Relaxed surfaces of InGa3N4 (P-43m)

Miller indices refer to the conventional cell with roughly a = 4.7 Å. A slab's termination, or an adsorbate's site, needn't be the most stable one. Unless it was free, the lattice is the bulk crystal's, which may come from another functional.

A (110) slab (24 Ga, 8 In and 32 N atoms), relaxed in r2SCAN:
64
Lattice="6.5378 0 0 0 9.2458 0 0 0 27.4155" pbc="T T F"
N 5.564 3.803 7.406
N 5.564 8.426 7.406
Ga 6.154 2.11 7.779
Ga 6.154 6.733 7.779
In 3.424 4.62 8.518
In 3.424 9.243 8.518
N 1.393 1.158 8.679
N 1.393 5.781 8.679
Ga 6.453 4.507 8.984
Ga 6.453 9.13 8.984
N 5.037 1.23 9.062
N 5.037 5.853 9.062
Ga 1.646 2.259 10.359
N 3.225 3.453 10.393
Ga 1.646 6.882 10.359
N 3.225 8.076 10.393
N 0.009 3.314 10.48
N 0.009 7.937 10.48
Ga 4.836 2.348 10.565
Ga 4.836 6.971 10.565
N 1.725 1.224 12.029
Ga 3.235 4.619 12.011
N 1.725 5.847 12.029
Ga 3.235 9.241 12.011
In 6.527 0.022 12.13
N 4.771 1.212 12.147
In 6.527 4.644 12.13
N 4.771 5.835 12.147
N 3.247 3.401 13.564
N 3.247 8.024 13.564
Ga 1.614 2.315 13.658
Ga 1.614 6.938 13.658
Ga 4.882 2.315 13.757
Ga 4.882 6.938 13.757
N 6.515 3.401 13.852
N 6.515 8.024 13.852
In 3.258 0.022 15.286
N 1.502 1.212 15.268
In 3.258 4.644 15.286
N 1.502 5.835 15.268
N 4.994 1.224 15.387
Ga 6.504 4.619 15.405
N 4.994 5.847 15.387
Ga 6.504 9.241 15.405
Ga 1.567 2.348 16.851
N 3.278 3.314 16.936
Ga 1.567 6.971 16.851
N 3.278 7.937 16.936
N 6.494 3.453 17.023
N 6.494 8.076 17.023
Ga 4.915 2.259 17.057
Ga 4.915 6.882 17.057
N 1.768 1.23 18.354
Ga 3.184 4.507 18.432
N 1.768 5.853 18.354
Ga 3.184 9.13 18.432
N 4.661 1.158 18.736
N 4.661 5.781 18.736
In 0.155 4.62 18.898
In 0.155 9.243 18.898
Ga 2.885 2.11 19.636
Ga 2.885 6.733 19.636
N 2.295 3.803 20.01
N 2.295 8.426 20.01

A (331) slab (30 Ga, 10 In and 40 N atoms), relaxed in r2SCAN with the first 31 atoms held:
80
Lattice="6.5378 0 0 3.2689 14.2487 0 0 0 25.2262" pbc="T T F"
Ga 3.269 3 10.632
In 6.538 3 10.632
Ga 4.903 10.124 10.632
Ga 8.172 10.124 10.632
N 1.729 6.309 11.412
N 4.809 6.309 11.412
N 6.538 13.586 11.351
N 3.269 13.542 11.535
Ga 1.634 0.375 11.693
Ga 4.903 0.375 11.693
Ga 3.269 7.499 11.693
In 6.538 7.499 11.693
N 3.269 3.837 12.411
N 4.809 10.809 12.473
N 8.267 10.809 12.473
N 6.538 3.793 12.596
Ga 1.634 4.875 12.753
Ga 4.903 4.875 12.753
Ga 3.269 11.999 12.753
In 6.538 11.999 12.753
N 1.54 1.06 13.533
N 4.998 1.06 13.533
N 3.269 8.336 13.472
N 6.538 8.293 13.656
In 3.269 2.25 13.814
Ga 6.538 2.25 13.814
Ga 4.903 9.374 13.814
Ga 8.172 9.374 13.814
N 3.269 12.836 14.532
N 1.54 5.559 14.594
N 4.998 5.559 14.594
N 1.538 2.605 7.236
N 5 2.605 7.236
In 3.269 3.607 7.449
Ga 6.538 3.471 7.672
N 4.993 7.08 8.251
N 8.083 7.08 8.251
N 3.269 0.068 8.445
N 6.538 0.251 8.433
Ga 1.672 1.103 8.458
Ga 4.866 1.103 8.458
In 3.269 8.128 8.549
Ga 6.538 7.964 8.714
N 6.538 4.636 9.237
N 3.269 4.56 9.394
In 3.269 12.682 9.405
Ga 1.655 5.63 9.521
Ga 4.883 5.63 9.521
N 5.013 11.574 9.453
N 8.062 11.574 9.453
Ga 6.538 12.699 9.493
N 6.538 9.083 10.295
N 1.743 1.846 10.423
N 4.795 1.846 10.423
N 3.269 9.041 10.48
N 6.538 12.826 14.753
In 3.269 6.772 14.934
Ga 6.538 6.757 14.899
Ga 4.868 13.882 14.852
Ga 8.208 13.882 14.852
N 6.538 3.021 15.696
Ga 1.576 4.039 15.691
Ga 4.962 4.039 15.691
N 5.01 10.087 15.682
N 8.065 10.087 15.682
N 3.269 3.146 15.961
In 3.269 11.236 16.022
Ga 6.538 11.256 15.98
N 1.657 0.425 16.732
N 4.881 0.425 16.732
Ga 3.269 1.348 16.733
N 6.538 7.477 16.703
Ga 4.951 8.475 16.729
Ga 8.124 8.475 16.729
N 3.269 7.685 16.884
In 6.538 1.71 17.628
N 6.538 12.062 17.768
Ga 4.939 13.023 17.756
Ga 8.137 13.023 17.756
N 3.269 12.24 17.932

A (111) slab (36 Ga, 12 In and 48 N atoms), relaxed in r2SCAN with the first 33 atoms held:
96
Lattice="11.3237 0 0 5.6619 9.8066 0 0 0 25.0161" pbc="T T F"
N 1.778 0 11.802
N 10.435 1.54 11.802
N 4.773 1.729 11.802
N 7.44 3.269 11.802
N 4.773 4.809 11.802
N 10.435 4.998 11.802
N 13.102 6.538 11.802
N 10.435 8.077 11.802
N 4.773 8.267 11.802
N 7.549 0 11.957
N 1.887 3.269 11.957
N 7.549 6.538 11.957
In 3.775 0 12.508
Ga 9.436 0 12.508
Ga 0.944 1.634 12.508
Ga 6.606 1.634 12.508
Ga 3.775 3.269 12.508
In 9.436 3.269 12.508
Ga 6.606 4.903 12.508
Ga 12.267 4.903 12.508
In 3.775 6.538 12.508
Ga 9.436 6.538 12.508
Ga 6.606 8.172 12.508
Ga 12.267 8.172 12.508
N 9.327 0 14.471
N 6.66 1.54 14.471
N 0.998 1.729 14.471
N 3.665 3.269 14.471
N 12.322 4.809 14.471
N 6.66 4.998 14.471
N 9.327 6.538 14.471
N 6.66 8.077 14.471
N 12.322 8.267 14.471
In 0.601 0 7.005
Ga 3.736 0 7.886
Ga 9.426 3.277 8.159
Ga 15.088 6.529 8.159
N 5.406 0 9.115
N 0.05 0 9.2
N 2.919 1.455 9.161
N 8.61 1.8 9.155
N 5.652 3.251 9.215
N 11.114 3.264 9.154
N 8.595 4.706 9.171
N 14.257 5.1 9.171
N 5.452 6.543 9.154
N 11.313 6.555 9.215
N 14.272 8.007 9.155
N 8.581 8.352 9.161
In 7.493 0 9.495
In 1.902 3.27 9.554
In 7.564 6.537 9.554
Ga 4.752 1.709 9.823
Ga 10.414 8.097 9.823
Ga 1.872 0 9.902
Ga 10.436 1.547 9.886
Ga 7.405 3.253 9.868
Ga 4.785 4.777 9.867
Ga 10.447 5.03 9.867
Ga 13.067 6.553 9.868
Ga 4.774 8.26 9.886
N 9.442 3.276 14.647
N 3.78 6.531 14.647
N 3.798 0 14.688
Ga 5.701 0 14.883
Ga 2.815 1.671 15.043
Ga 8.477 8.136 15.043
Ga 8.483 1.602 15.215
Ga 11.352 3.273 15.194
Ga 8.47 4.925 15.186
Ga 14.132 4.882 15.186
Ga 5.69 6.534 15.194
Ga 14.145 8.205 15.215
In 0.014 0 15.26
In 5.647 3.249 15.257
In 11.308 6.557 15.257
N 2.771 1.174 17.115
N 8.403 1.742 17.145
N 14.065 8.065 17.145
N 8.433 8.632 17.115
N 2.76 0 17.197
N 11.297 3.161 17.195
N 2.891 4.835 17.187
N 8.553 4.971 17.187
N 5.635 6.645 17.195
N 11.126 0 17.406
N 5.722 3.431 17.4
N 11.384 6.376 17.4
Ga 10.214 1.607 17.521
Ga 7.568 3.349 17.513
Ga 10.411 4.815 17.515
Ga 4.75 4.992 17.515
Ga 13.23 6.458 17.513
Ga 15.876 8.2 17.521
In 1.891 3.184 18.575
In 7.552 6.623 18.575
